Relaxed crystal structures

Fe4Ir2GaAs (P-4m2), relaxed in PBE:
{"group": "P-4m2", "cell": {"a": 4.188, "c": 5.995}, "sites": [["Ga", "1a", 0, 0, 0], ["Fe", "1b", 0.5, 0.5, 0], ["As", "1c", 0.5, 0.5, 0.5], ["Fe", "1d", 0, 0, 0.5], ["Fe", "2g", 0, 0.5, 0.2592], ["Ir", "2g", 0, 0.5, 0.7504]]}

Fe6GaAs (P4/mmm), relaxed in PBE:
{"group": "P4/mmm", "cell": {"a": 4.093, "c": 5.638}, "sites": [["Fe", "1a", 0, 0, 0], ["Fe", "1d", 0.5, 0.5, 0.5], ["Fe", "4i", 0, 0.5, 0.2433], ["Ga", "1b", 0, 0, 0.5], ["As", "1c", 0.5, 0.5, 0]]}
